Relaxed structures from a DFT study of the Al-terminated θ-CuAl2(110) / 3 atomic planes of Ta-terminated rock-salt TaN(111) / Al-terminated θ-CuAl2(110) junction

They can include metastable forms and reference structures, such as a clean host or a free molecule. Learned potentials proposed many of the starting structures, and made any amorphous part.

The stack (Al60Cu36N7Ta14), relaxed in r2SCAN under constraints:
117
Lattice="8.3129 0 0 -4.0687 7.2488 0 0 0 40" pbc="T T F"
Al 3.51 1.262 6.5
Al -0.617 3.678 6.5
Al 3.568 6.095 6.5
Cu 1.417 0.054 7.284
Cu -0.647 1.262 7.284
Cu 5.603 2.47 7.284
Cu 3.539 3.678 7.284
Cu 1.476 4.886 7.284
Cu -0.588 6.095 7.284
Al 5.573 0.054 8.069
Al 1.446 2.47 8.069
Al -2.681 4.886 8.069
Al 0.004 0.006 9.419
Al 2.83 0.101 9.419
Al 4.189 2.423 9.419
Al -1.297 2.518 9.419
Al 0.062 4.839 9.419
Al 2.889 4.934 9.419
Al 5.573 0.054 10.769
Al 1.446 2.47 10.769
Al -2.681 4.886 10.769
Cu 1.414 0.074 11.544
Cu -0.662 1.242 11.542
Cu 1.485 4.876 11.52
Cu -0.589 6.105 11.518
Cu 5.595 2.462 11.563
Cu 3.555 3.682 11.558
Al -0.627 3.667 12.233
Al 3.522 1.273 12.358
Al 3.571 6.086 12.382
Al 0.879 6.164 13.545
Al 2.123 3.66 13.637
Al -2.094 5.987 13.559
Al 0.728 1.25 13.665
Al 6.264 1.266 13.725
Al 4.869 3.647 13.793
Al -0.74 3.588 14.867
Al 3.548 1.366 15.05
Al 3.572 6.075 15.106
Cu -0.609 6.085 15.423
Cu 1.331 4.835 15.764
Cu 1.511 0.111 15.875
Cu 7.593 1.191 15.926
Al 1.37 2.484 15.973
Cu 3.533 3.778 16.092
Cu 5.579 2.496 16.231
Al 1.412 7.197 16.196
Al -2.541 5 16.318
Ta -0.429 3.38 17.83
Ta 2.854 2.016 18.144
Ta -0.707 6.356 18.059
Ta 2.238 5.172 18.212
Ta -3.803 7.088 18.248
Ta 5.866 0.973 18.585
Ta 5.048 3.934 18.583
N -0.643 1.704 19.098
N 1.582 3.456 19.229
N 2.094 0.267 19.316
N 0.984 6.462 19.452
N 3.943 5.408 19.589
N 4.455 2.219 19.676
N -1.633 3.971 19.806
Ta 0.989 1.741 20.321
Ta 0.171 4.702 20.319
Ta 3.799 0.503 20.692
Ta -2.542 5.836 20.656
Ta 3.183 3.659 20.76
Ta 2.675 6.568 20.845
Ta 6.466 2.295 21.075
Al 0.265 0.675 22.586
Cu 0.458 3.179 22.673
Al 0.556 5.726 22.709
Cu 2.504 1.896 22.812
Al 4.667 3.191 22.932
Cu -1.556 4.484 22.979
Cu 4.526 5.564 23.028
Cu 4.706 0.84 23.141
Cu 2.577 6.839 23.481
Al -1.604 6.848 23.799
Al 2.489 4.309 23.855
Al 6.777 2.087 24.038
Al 1.168 2.027 25.112
Al -0.228 4.408 25.18
Al 5.308 4.425 25.239
Al 3.914 2.014 25.267
Al 4.061 6.936 25.345
Al 1.089 6.76 25.359
Al 2.514 4.401 26.547
Al -1.603 6.837 26.523
Al 6.663 2.007 26.672
Cu 2.481 1.992 27.347
Cu 0.441 3.212 27.341
Cu 4.551 0.799 27.384
Cu -1.615 4.432 27.363
Cu 4.622 5.6 27.36
Cu 2.557 6.818 27.386
Al 0.404 0.788 28.136
Al 4.59 3.204 28.136
Al 0.462 5.62 28.136
Al 3.147 0.74 29.486
Al 5.974 0.835 29.486
Al -0.98 3.156 29.486
Al 1.847 3.251 29.486
Al 3.206 5.573 29.486
Al -2.281 5.668 29.486
Al 0.404 0.788 30.836
Al 4.59 3.204 30.836
Al 0.462 5.62 30.836
Cu 4.56 0.788 31.62
Cu 2.497 1.996 31.62
Cu 0.433 3.204 31.62
Cu -1.63 4.412 31.62
Cu 4.619 5.62 31.62
Cu 2.555 6.828 31.62
Al 6.653 1.996 32.405
Al 2.526 4.412 32.405
Al -1.601 6.828 32.405

The stack (Al60Cu36N7Ta14), relaxed in r2SCAN under constraints:
117
Lattice="8.3129 0 0 -4.0687 7.2488 0 0 0 40" pbc="T T F"
Al 0.661 1.133 6.5
Al 4.847 3.549 6.5
Al 0.72 5.966 6.5
Cu 4.818 1.133 7.284
Cu 2.754 2.341 7.284
Cu 0.69 3.549 7.284
Cu -1.373 4.757 7.284
Cu 4.876 5.966 7.284
Cu 2.812 7.174 7.284
Al 6.91 2.341 8.069
Al 2.783 4.757 8.069
Al -1.344 7.174 8.069
Al 1.341 2.294 9.419
Al 4.167 2.389 9.419
Al 5.526 4.71 9.419
Al 0.04 4.805 9.419
Al 1.399 7.126 9.419
Al 4.226 7.221 9.419
Al 6.91 2.341 10.769
Al 2.783 4.757 10.769
Al -1.344 7.174 10.769
Cu 4.82 1.132 11.52
Cu 2.75 2.359 11.534
Cu 0.675 3.536 11.545
Cu 2.821 7.158 11.52
Cu -1.376 4.754 11.572
Cu 4.894 5.981 11.551
Al 4.853 3.564 12.297
Al 0.716 5.946 12.268
Al 0.66 1.142 12.377
Al 3.334 1.04 13.539
Al 6.323 1.224 13.534
Al 3.471 5.943 13.642
Al 2.096 3.54 13.67
Al -0.662 3.57 13.765
Al -2.076 5.943 13.757
Al 0.672 5.859 14.928
Al 4.93 3.654 14.97
Al 0.67 1.149 15.098
Cu 4.837 1.148 15.392
Cu 2.696 7.122 15.753
Cu 2.923 2.429 15.885
Al 2.796 4.783 16
Cu -3.395 6.058 16.037
Al 2.857 0.047 16.13
Cu 0.666 3.482 16.065
Al 6.824 2.208 16.219
Cu -1.378 4.756 16.184
Ta 4.767 1.141 18.053
Ta 1.22 5.363 18.091
Ta 7.789 0.198 18.185
Ta 1.786 2.132 18.22
Ta 4.27 4.282 18.17
Ta -1.071 3.334 18.543
Ta -1.743 6.307 18.455
N 2.302 3.887 19.297
N 1.891 7.117 19.338
N 5.424 2.793 19.358
N 2.993 0.85 19.452
N 4.805 6.155 19.544
N 0.025 1.831 19.565
N -0.385 5.061 19.606
Ta 3.66 2.642 20.448
Ta 2.988 5.615 20.359
Ta 6.51 1.501 20.717
Ta -2.353 4.666 20.733
Ta 0.131 6.816 20.683
Ta 0.697 3.586 20.812
Ta 1.217 0.559 20.851
Cu 3.296 4.193 22.718
Al 3.406 6.74 22.684
Al 3.13 1.652 22.773
Cu 1.251 5.466 22.837
Cu 5.313 2.89 22.866
Al -0.879 4.165 22.902
Cu -1.006 6.519 23.019
Cu -0.778 1.826 23.149
Cu 1.149 0.55 23.512
Al 5.316 0.55 23.805
Al 5.299 5.293 23.933
Al 1.245 3.088 23.974
Al 3.993 3.004 25.147
Al 2.579 5.377 25.137
Al -0.179 5.407 25.233
Al -1.554 3.004 25.26
Al 7.975 0.475 25.37
Al 2.651 0.659 25.363
Al 5.326 0.558 26.526
Al 1.202 3.003 26.634
Al -2.935 5.384 26.607
Cu 3.293 4.194 27.331
Cu 1.166 0.567 27.383
Cu -0.904 1.79 27.383
Cu 5.336 2.967 27.352
Cu 1.242 5.412 27.358
Cu -0.832 6.589 27.369
Al 3.261 1.775 28.134
Al -0.866 4.191 28.134
Al 3.32 6.607 28.134
Al 6.005 1.727 29.484
Al 0.518 1.822 29.484
Al 1.877 4.143 29.484
Al 4.704 4.238 29.484
Al -2.25 6.56 29.484
Al 0.577 6.655 29.484
Al 3.261 1.775 30.834
Al -0.866 4.191 30.834
Al 3.32 6.607 30.834
Cu 1.169 0.566 31.618
Cu -0.895 1.775 31.618
Cu 5.354 2.983 31.618
Cu 3.291 4.191 31.618
Cu 1.227 5.399 31.618
Cu -0.837 6.607 31.618
Al 5.325 0.566 32.403
Al 1.198 2.983 32.403
Al -2.929 5.399 32.403

The stack (Al60Cu36N7Ta14), relaxed in r2SCAN under constraints:
117
Lattice="8.3129 0 0 -4.0687 7.2488 0 0 0 40" pbc="T T F"
Al 3.51 1.262 6.5
Al -0.617 3.678 6.5
Al 3.568 6.095 6.5
Cu 1.417 0.054 7.284
Cu -0.647 1.262 7.284
Cu 5.603 2.47 7.284
Cu 3.539 3.678 7.284
Cu 1.476 4.886 7.284
Cu -0.588 6.095 7.284
Al 5.573 0.054 8.069
Al 1.446 2.47 8.069
Al -2.681 4.886 8.069
Al 0.004 0.006 9.419
Al 2.83 0.101 9.419
Al 4.189 2.423 9.419
Al -1.297 2.518 9.419
Al 0.062 4.839 9.419
Al 2.889 4.934 9.419
Al 5.573 0.054 10.769
Al 1.446 2.47 10.769
Al -2.681 4.886 10.769
Cu 1.407 0.07 11.52
Cu 3.555 3.692 11.543
Cu 1.479 4.868 11.531
Cu -0.59 6.097 11.517
Cu -0.664 1.247 11.551
Cu 5.607 2.475 11.571
Al 3.513 1.285 12.267
Al -0.624 3.667 12.297
Al 3.569 6.087 12.375
Al -2.089 6.003 13.532
Al 0.899 6.188 13.534
Al 0.757 1.272 13.647
Al 2.131 3.676 13.659
Al 6.307 1.281 13.754
Al 4.893 3.653 13.764
Al 3.569 1.352 14.922
Al -0.688 3.559 14.971
Al 3.575 6.067 15.096
Cu -0.597 6.062 15.387
Cu 1.551 0.097 15.759
Cu 1.326 4.792 15.87
Cu 7.641 1.156 16.035
Al 1.449 2.44 15.994
Cu 3.58 3.733 16.061
Al 1.385 7.169 16.123
Cu 5.621 2.456 16.181
Al -2.582 5.006 16.215
Ta -0.522 6.067 18.047
Ta 3.025 1.842 18.079
Ta -0.024 2.925 18.168
Ta 2.457 5.073 18.213
Ta -3.546 7.008 18.183
Ta 5.988 0.902 18.451
Ta 5.314 3.873 18.541
N 2.356 0.091 19.333
N 1.949 3.319 19.293
N -1.179 4.418 19.349
N 1.252 6.357 19.447
N -0.561 1.048 19.544
N 4.623 2.146 19.6
N 4.217 5.375 19.561
Ta 1.258 1.593 20.353
Ta 0.585 4.564 20.443
Ta 4.115 0.392 20.681
Ta 6.596 2.541 20.726
Ta -2.263 5.707 20.71
Ta 3.547 3.623 20.815
Ta 3.026 6.647 20.847
Al 0.842 0.459 22.679
Cu 0.953 3.009 22.713
Cu 2.993 1.732 22.833
Al 1.119 5.545 22.771
Al 5.123 3.026 22.9
Cu -1.068 4.309 22.859
Cu 5.247 0.673 23.024
Cu 5.022 5.368 23.136
Cu 3.101 6.653 23.506
Al -1.071 6.647 23.798
Al -1.052 1.907 23.922
Al 3.004 4.113 23.973
Al 1.68 1.811 25.13
Al 0.266 4.184 25.14
Al 4.442 1.789 25.234
Al 5.816 4.193 25.247
Al 1.605 6.525 25.36
Al -3.72 6.71 25.361
Al -1.065 6.627 26.519
Al 7.197 1.798 26.596
Al 3.06 4.18 26.627
Cu 0.966 2.99 27.323
Cu -1.076 4.218 27.343
Cu 5.094 0.597 27.363
Cu 3.018 1.773 27.351
Cu 5.166 5.395 27.374
Cu 3.095 6.617 27.376
Al 0.941 0.579 28.125
Al 5.126 2.995 28.125
Al 0.999 5.411 28.125
Al 3.684 0.531 29.475
Al 6.511 0.626 29.475
Al -0.443 2.948 29.475
Al 2.383 3.043 29.475
Al 3.742 5.364 29.475
Al -1.744 5.459 29.475
Al 0.941 0.579 30.825
Al 5.126 2.995 30.825
Al 0.999 5.411 30.825
Cu 5.097 0.579 31.609
Cu 3.034 1.787 31.609
Cu 0.97 2.995 31.609
Cu -1.094 4.203 31.609
Cu 5.156 5.411 31.609
Cu 3.092 6.62 31.609
Al 7.19 1.787 32.394
Al 3.063 4.203 32.394
Al -1.064 6.62 32.394

The stack (Al62Cu37N7Ta14), relaxed in r2SCAN under constraints:
120
Lattice="8.3129 0 0 -4.0687 7.2488 0 0 0 40" pbc="T T F"
Al 3.51 1.262 6.5
Al -0.617 3.678 6.5
Al 3.568 6.095 6.5
Cu 1.417 0.054 7.284
Cu -0.647 1.262 7.284
Cu 5.603 2.47 7.284
Cu 3.539 3.678 7.284
Cu 1.476 4.886 7.284
Cu -0.588 6.095 7.284
Al 5.573 0.054 8.069
Al 1.446 2.47 8.069
Al -2.681 4.886 8.069
Al 0.004 0.006 9.419
Al 2.83 0.101 9.419
Al 4.189 2.423 9.419
Al -1.297 2.518 9.419
Al 0.062 4.839 9.419
Al 2.889 4.934 9.419
Al 5.573 0.054 10.769
Al 1.446 2.47 10.769
Al -2.681 4.886 10.769
Cu 1.423 0.036 11.521
Cu -0.646 1.261 11.516
Cu 5.598 2.491 11.529
Cu 3.521 3.666 11.545
Cu -0.572 6.109 11.546
Cu 1.471 4.884 11.571
Al -0.613 3.692 12.293
Al 3.564 6.073 12.277
Al 3.508 1.268 12.365
Al 6.17 1.169 13.53
Al 0.847 1.356 13.53
Al -1.994 6.083 13.641
Al 4.937 3.678 13.662
Al 2.181 3.702 13.769
Al 0.768 6.075 13.757
Al 3.489 6.003 14.942
Al -0.55 3.799 14.97
Al 3.502 1.287 15.082
Cu -0.655 1.291 15.383
Cu 1.272 0.006 15.746
Cu 5.747 2.572 15.852
Al -2.69 4.923 15.989
Cu -0.565 6.198 16.023
Cu 3.5 3.594 16.098
Al 5.678 0.205 16.157
Al 1.331 2.335 16.19
Cu 1.465 4.91 16.16
Ta -0.686 1.254 18.05
Ta -1.202 4.416 18.15
Ta 4.078 5.47 18.11
Ta 2.293 0.243 18.19
Ta 4.691 2.218 18.261
Ta 1.769 3.459 18.484
Ta 1.125 6.438 18.484
N -0.107 2.955 19.343
N 5.255 4.096 19.324
N 2.921 1.89 19.44
N -3.689 7.168 19.393
N -0.628 6.14 19.548
N 5.902 0.823 19.588
N 2.459 5.273 19.635
Ta 6.45 2.642 20.441
Ta -2.436 5.785 20.483
Ta 1.089 1.616 20.552
Ta 3.509 3.708 20.583
Ta 0.552 4.66 20.718
Ta 4.019 0.618 20.843
Ta 3.023 6.822 21.021
Cu -1.546 4.274 22.478
Cu 4.939 2.505 22.581
Al 1.72 0.19 22.691
Al -0.54 1.914 22.852
Al 2.088 3.033 22.912
Al 4.31 4.902 22.854
Al 0.168 6.21 23.037
Cu 5.862 0.633 23.989
Cu 3.547 1.28 24.103
Cu 3.928 6.871 24.096
Cu 0.142 4.051 24.208
Cu -2.103 5.657 24.365
Al 6.068 3.117 24.772
Al 2.083 5.379 24.849
Al 1.546 0.714 25.296
Al 3.211 2.892 26.128
Al 7.277 0.616 26.239
Al 4.588 5.298 26.187
Al 4.56 0.472 26.27
Al -0.761 5.391 26.341
Al 0.406 2.927 26.358
Al 6.029 2.922 27.503
Al 1.868 5.382 27.593
Al 1.867 0.525 27.891
Cu 6.012 0.534 28.41
Cu 3.969 1.775 28.373
Cu 1.891 2.989 28.382
Cu -0.216 4.142 28.44
Cu -2.287 5.309 28.397
Cu 3.982 6.544 28.354
Al -0.217 1.734 29.174
Al 3.969 4.15 29.174
Al -0.158 6.566 29.174
Al 2.526 1.686 30.523
Al 5.353 1.781 30.523
Al -1.601 4.102 30.523
Al 1.226 4.197 30.523
Al 2.585 6.519 30.523
Al -2.901 6.614 30.523
Al -0.217 1.734 31.873
Al 3.969 4.15 31.873
Al -0.158 6.566 31.873
Cu 6.003 0.526 32.658
Cu 3.94 1.734 32.658
Cu 1.876 2.942 32.658
Cu -0.188 4.15 32.658
Cu -2.251 5.358 32.658
Cu 3.998 6.566 32.658
Al 1.847 0.526 33.442
Al 6.033 2.942 33.442
Al 1.905 5.358 33.442

The stack (Al62Cu37N7Ta14), relaxed in r2SCAN under constraints:
120
Lattice="8.3129 0 0 -4.0687 7.2488 0 0 0 40" pbc="T T F"
Al 3.51 1.262 6.5
Al -0.617 3.678 6.5
Al 3.568 6.095 6.5
Cu 1.417 0.054 7.284
Cu -0.647 1.262 7.284
Cu 5.603 2.47 7.284
Cu 3.539 3.678 7.284
Cu 1.476 4.886 7.284
Cu -0.588 6.095 7.284
Al 5.573 0.054 8.069
Al 1.446 2.47 8.069
Al -2.681 4.886 8.069
Al 0.004 0.006 9.419
Al 2.83 0.101 9.419
Al 4.189 2.423 9.419
Al -1.297 2.518 9.419
Al 0.062 4.839 9.419
Al 2.889 4.934 9.419
Al 5.573 0.054 10.769
Al 1.446 2.47 10.769
Al -2.681 4.886 10.769
Cu 1.421 0.036 11.53
Cu -0.649 1.263 11.52
Cu 5.595 2.488 11.518
Cu 3.52 3.663 11.549
Cu -0.571 6.109 11.546
Cu 1.478 4.888 11.573
Al -0.612 3.7 12.276
Al 3.563 6.079 12.294
Al 3.509 1.257 12.375
Al 6.158 1.173 13.527
Al 0.839 1.357 13.535
Al 4.944 3.706 13.638
Al -1.993 6.097 13.662
Al 2.176 3.701 13.764
Al 0.761 6.073 13.768
Al -0.568 3.784 14.942
Al 3.476 5.984 14.973
Al 3.492 1.26 15.095
Cu -0.663 1.247 15.385
Cu 5.718 2.533 15.738
Cu -2.812 7.219 15.823
Cu 3.49 3.597 16.042
Al -2.695 4.866 16.013
Cu -0.572 6.184 16.082
Al 5.665 0.203 16.192
Al 1.311 2.341 16.164
Cu 1.46 4.88 16.192
Ta -0.641 1.26 18.048
Ta -1.125 4.299 18.124
Ta 2.317 0.308 18.212
Ta 4.692 2.265 18.174
Ta 4.153 5.381 18.184
Ta 1.82 3.323 18.501
Ta 1.156 6.363 18.494
N -2.345 5.757 19.317
N 3.083 6.879 19.342
N 6.596 2.611 19.367
N 4.031 0.702 19.501
N 1.198 1.619 19.57
N 3.572 3.555 19.58
N 0.487 4.514 19.609
Ta 5.925 0.961 20.541
Ta 5.367 4.004 20.466
Ta -0.593 6.104 20.51
Ta 2.415 5.129 20.643
Ta -3.512 7.119 20.599
Ta 0.01 2.913 20.935
Ta 2.959 1.908 21.01
Cu -1.271 4.632 22.563
Cu 0.877 6.8 22.596
Al 4.278 5.226 22.711
Al 7.477 0.629 22.787
Al 5.403 2.502 22.851
Al -1.899 7.001 22.852
Al 1.362 4.156 23.017
Cu 1.463 1.845 23.922
Cu 3.753 1.078 24.171
Cu -0.658 2.91 24.169
Cu 2.501 5.978 24.292
Cu 5.739 4.453 24.516
Al -0.212 5.643 24.749
Al 3.411 3.473 24.847
Al 7.788 0.654 25.317
Al 2.194 0.564 26.12
Al 4.973 0.541 26.31
Al 6.236 2.9 26.331
Al 0.764 3.028 26.261
Al 4.835 5.562 26.426
Al 2.061 5.314 26.548
Al -0.634 5.439 27.521
Al 3.48 3.004 27.601
Al 7.593 0.599 27.924
Cu 3.432 0.593 28.41
Cu 1.41 1.81 28.416
Cu -0.647 3.047 28.455
Cu 5.607 4.211 28.455
Cu 3.529 5.405 28.524
Cu 1.415 6.632 28.516
Al 5.551 1.8 29.241
Al 1.423 4.217 29.241
Al -2.704 6.633 29.241
Al -0.019 1.753 30.591
Al 2.807 1.848 30.591
Al 4.166 4.169 30.591
Al -1.32 4.264 30.591
Al 0.039 6.585 30.591
Al 2.866 6.68 30.591
Al 5.551 1.8 31.941
Al 1.423 4.217 31.941
Al -2.704 6.633 31.941
Cu 3.458 0.592 32.726
Cu 1.394 1.8 32.726
Cu -0.669 3.008 32.726
Cu 5.58 4.217 32.726
Cu 3.516 5.425 32.726
Cu 1.453 6.633 32.726
Al 7.614 0.592 33.51
Al 3.487 3.008 33.51
Al -0.64 5.425 33.51

The stack (Al60Cu36N7Ta14), relaxed in r2SCAN under constraints:
117
Lattice="8.3129 0 0 -4.0687 7.2488 0 0 0 40" pbc="T T F"
Al 3.51 1.262 6.5
Al -0.617 3.678 6.5
Al 3.568 6.095 6.5
Cu 1.417 0.054 7.284
Cu -0.647 1.262 7.284
Cu 5.603 2.47 7.284
Cu 3.539 3.678 7.284
Cu 1.476 4.886 7.284
Cu -0.588 6.095 7.284
Al 5.573 0.054 8.069
Al 1.446 2.47 8.069
Al -2.681 4.886 8.069
Al 0.004 0.006 9.419
Al 2.83 0.101 9.419
Al 4.189 2.423 9.419
Al -1.297 2.518 9.419
Al 0.062 4.839 9.419
Al 2.889 4.934 9.419
Al 5.573 0.054 10.769
Al 1.446 2.47 10.769
Al -2.681 4.886 10.769
Cu 1.424 0.033 11.526
Cu -0.645 1.262 11.52
Cu 5.592 2.486 11.52
Cu -0.569 6.108 11.542
Cu 3.522 3.661 11.551
Cu 1.484 4.886 11.573
Al -0.616 3.699 12.258
Al 3.57 6.08 12.287
Al 3.507 1.255 12.377
Al 6.165 1.163 13.517
Al 0.868 1.35 13.531
Al 4.957 3.699 13.641
Al -1.984 6.094 13.666
Al 0.769 6.056 13.749
Al 2.192 3.696 13.775
Al -0.535 3.749 14.917
Al 3.524 5.958 14.967
Al 3.465 1.242 15.107
Cu -0.631 1.21 15.357
Cu 5.745 2.497 15.724
Cu -2.798 7.189 15.899
Cu 3.52 3.58 16.035
Al -2.655 4.817 16.007
Cu -0.553 6.15 16.028
Al 5.662 0.178 16.13
Al 1.291 2.325 16.231
Cu 1.48 4.863 16.162
Ta 7.532 1.272 18.043
Ta -1.04 4.393 18.12
Ta 2.44 0.441 18.212
Ta 4.752 2.295 18.19
Ta 4.237 5.402 18.162
Ta 2.012 3.381 18.482
Ta 1.15 6.41 18.463
N 6.512 2.725 19.344
N -2.229 5.719 19.266
N 3.05 6.874 19.301
N 0.607 4.679 19.549
N 4.128 0.625 19.584
N 3.804 3.714 19.569
N 1.756 1.75 19.789
Ta 0.68 0.007 20.284
Ta 0.083 2.868 20.437
Ta 5.957 1.031 20.623
Ta 2.494 5.175 20.606
Ta 5.522 4.07 20.697
Ta -0.555 6.087 20.785
Ta 3.206 2.145 21.173
Cu 3.415 7.122 22.283
Al 1.274 3.691 22.739
Al -2.766 6.007 22.706
Al -1.089 2.256 22.877
Cu 1.315 6.15 22.94
Cu 3.355 0.138 23.131
Cu 1.156 1.236 23.076
Cu 3.395 4.764 23.176
Cu 5.394 3.581 23.357
Al -0.734 4.953 23.978
Al 3.317 2.379 24.108
Al 3.381 7.179 24.527
Al 0.597 2.409 25.335
Al 1.974 4.758 25.334
Al -2.118 7.231 25.325
Al 0.64 7.231 25.321
Al 6.053 2.333 25.416
Al 4.796 4.857 25.404
Al -0.736 4.799 26.663
Al 3.374 2.369 26.773
Al 3.454 7.204 27.049
Cu 1.31 1.178 27.524
Cu -0.758 2.413 27.47
Cu 5.481 3.598 27.503
Cu 3.398 4.763 27.525
Cu 1.328 5.98 27.491
Cu -0.721 7.192 27.496
Al 5.452 1.164 28.29
Al 1.325 3.58 28.29
Al -2.803 5.996 28.29
Al -0.118 1.116 29.64
Al 2.709 1.211 29.64
Al 4.068 3.532 29.64
Al -1.419 3.627 29.64
Al -0.06 5.949 29.64
Al 2.767 6.044 29.64
Al 5.452 1.164 30.99
Al 1.325 3.58 30.99
Al -2.803 5.996 30.99
Cu 1.295 1.164 31.774
Cu -0.768 2.372 31.774
Cu 5.481 3.58 31.774
Cu 3.417 4.788 31.774
Cu 1.354 5.996 31.774
Cu -0.71 7.204 31.774
Al 3.388 2.372 32.559
Al -0.739 4.788 32.559
Al 3.447 7.204 32.559

One of the parted halves (Al30Cu18N7Ta14), relaxed in r2SCAN with the first 21 atoms held:
69
Lattice="8.3129 0 0 -4.0687 7.2488 0 0 0 40" pbc="T T F"
Al 3.51 1.262 6.5
Al -0.617 3.678 6.5
Al 3.568 6.095 6.5
Cu 1.417 0.054 7.284
Cu -0.647 1.262 7.284
Cu 5.603 2.47 7.284
Cu 3.539 3.678 7.284
Cu 1.476 4.886 7.284
Cu -0.588 6.095 7.284
Al 5.573 0.054 8.069
Al 1.446 2.47 8.069
Al -2.681 4.886 8.069
Al 0.004 0.006 9.419
Al 2.83 0.101 9.419
Al 4.189 2.423 9.419
Al -1.297 2.518 9.419
Al 0.062 4.839 9.419
Al 2.889 4.934 9.419
Al 5.573 0.054 10.769
Al 1.446 2.47 10.769
Al -2.681 4.886 10.769
Cu 1.409 0.069 11.518
Cu 3.553 3.691 11.545
Cu 1.48 4.868 11.536
Cu -0.587 6.097 11.524
Cu -0.665 1.246 11.552
Cu 5.608 2.475 11.574
Al 3.512 1.287 12.267
Al -0.619 3.666 12.295
Al 3.571 6.084 12.369
Al -2.086 5.999 13.53
Al 0.906 6.185 13.545
Al 0.767 1.297 13.629
Al 2.139 3.694 13.689
Al 6.31 1.282 13.761
Al 4.891 3.655 13.763
Al 3.575 1.362 14.925
Al -0.673 3.564 14.959
Al 3.554 6.053 15.087
Cu -0.588 6.082 15.397
Cu 1.532 0.088 15.694
Cu 1.3 4.781 15.932
Cu 7.639 1.156 16.013
Al 1.448 2.414 16.023
Cu 5.625 2.464 16.14
Cu 3.569 3.74 16.111
Al 1.385 7.174 16.146
Al -2.568 5.014 16.183
Ta 3.013 1.859 18.142
Ta -0.525 6.058 18.095
Ta 0.012 2.972 18.185
Ta -3.495 7.091 18.163
Ta 2.448 5.075 18.296
Ta 6.015 0.914 18.473
Ta 5.343 3.921 18.497
N 1.823 3.264 19.343
N 2.35 0.153 19.361
N -1.082 4.445 19.413
N 1.198 6.38 19.449
N -0.441 1.212 19.474
N 4.652 2.157 19.538
N 4.237 5.472 19.476
Ta 4.104 0.482 20.613
Ta 1.237 1.609 20.584
Ta 6.638 2.634 20.579
Ta 3.557 3.651 20.588
Ta 0.663 4.668 20.606
Ta -2.284 5.752 20.6
Ta 3.027 6.726 20.646

One of the parted halves (Al30Cu18), relaxed in r2SCAN with the first 21 atoms held:
48
Lattice="8.3129 0 0 -4.0687 7.2488 0 0 0 40" pbc="T T F"
Al 0.404 0.788 28.136
Al 4.59 3.204 28.136
Al 0.462 5.62 28.136
Al 3.147 0.74 29.486
Al 5.974 0.835 29.486
Al -0.98 3.156 29.486
Al 1.847 3.251 29.486
Al 3.206 5.573 29.486
Al -2.281 5.668 29.486
Al 0.404 0.788 30.836
Al 4.59 3.204 30.836
Al 0.462 5.62 30.836
Cu 4.56 0.788 31.62
Cu 2.497 1.996 31.62
Cu 0.433 3.204 31.62
Cu -1.63 4.412 31.62
Cu 4.619 5.62 31.62
Cu 2.555 6.828 31.62
Al 6.653 1.996 32.405
Al 2.526 4.412 32.405
Al -1.601 6.828 32.405
Al 0.402 0.785 22.641
Al 4.588 3.201 22.639
Al 0.461 5.617 22.642
Cu 4.559 0.785 23.143
Cu 2.495 1.993 23.143
Cu 0.432 3.201 23.142
Cu -1.632 4.409 23.142
Cu 4.617 5.617 23.142
Cu 2.554 6.825 23.143
Al 6.651 1.993 23.855
Al 2.525 4.409 23.855
Al -1.603 6.825 23.854
Al 1.094 1.967 25.267
Al 3.898 2.023 25.266
Al -0.229 4.439 25.266
Al 5.28 4.383 25.266
Al 1.153 6.799 25.267
Al 3.957 6.855 25.266
Al 6.653 1.996 26.59
Al 2.526 4.411 26.591
Al -1.601 6.828 26.59
Cu 4.56 0.787 27.376
Cu 2.497 1.996 27.376
Cu 0.433 3.204 27.375
Cu -1.63 4.412 27.376
Cu 4.619 5.62 27.375
Cu 2.555 6.828 27.376
